Relaxed crystal structures

YZrBO5 (C2/c), relaxed in PBE:
{"group": "C2/c", "cell": {"a": 6.435, "b": 8.624, "c": 7.197, "beta": 111.05}, "sites": [["Y", "4e", 0, 0.151, 0.25], ["Zr", "4b", 0, 0.5, 0], ["B", "4e", 0, 0.8191, 0.25], ["O", "4e", 0, 0.4, 0.25], ["O", "8f", 0.1597, 0.0729, 0.9027], ["O", "8f", 0.3872, 0.2181, 0.3569]]}

Ta4B2O13 (C2), relaxed in PBE:
{"group": "C2", "cell": {"a": 22.162, "b": 4.925, "c": 5.564, "beta": 113.11}, "sites": [["Ta", "4c", 0.1819, 0, -0.0227], ["Ta", "4c", 0.1829, 0.4963, 0.4819], ["B", "4c", 0.0652, 0.7826, 0.0905], ["O", "2a", 0, 0.8327, 0], ["O", "4c", 0.2246, 0.8139, 0.3593], ["O", "4c", 0.2221, 0.6856, 0.8568], ["O", "4c", 0.165, 0.296, 0.1782], ["O", "4c", 0.1573, 0.2085, 0.6705], ["O", "4c", 0.1, 0.8439, 0.937], ["O", "4c", 0.0989, 0.6769, 0.3362]]}

Ta4B2O13 (P-1), relaxed in PBE:
{"group": "P-1", "cell": {"a": 4.909, "b": 5.601, "c": 10.419, "alpha": 98.21, "beta": 99.06, "gamma": 90.85}, "sites": [["Ta", "2i", 0.0459, 0.207, 0.6331], ["Ta", "2i", 0.4549, 0.2954, 0.3629], ["B", "2i", 0.0864, 0.0278, 0.1311], ["O", "1a", 0, 0, 0], ["O", "2i", 0.0564, 0.8413, 0.2021], ["O", "2i", 0.1708, 0.1366, 0.4521], ["O", "2i", 0.2093, 0.2432, 0.1982], ["O", "2i", 0.2781, 0.4839, 0.6863], ["O", "2i", 0.2892, 0.6297, 0.4431], ["O", "2i", 0.3522, 0.979, 0.6723]]}

HfTaO3(BO3) (P21), relaxed in PBE:
{"group": "P2_1", "cell": {"a": 7.524, "b": 5.021, "c": 5.726, "beta": 98.1}, "sites": [["Hf", "2a", 0.1827, 0, 0.4543], ["Ta", "2a", 0.1781, 0.5113, 0.9616], ["B", "2a", 0.5011, 0.7569, 0.2252], ["O", "2a", 0.0571, 0.7872, 0.1325], ["O", "2a", 0.0812, 0.6798, 0.6342], ["O", "2a", 0.2304, 0.2877, 0.2143], ["O", "2a", 0.3089, 0.2354, 0.7408], ["O", "2a", 0.4112, 0.8292, 0.4035], ["O", "2a", 0.4056, 0.6946, 0.0063]]}
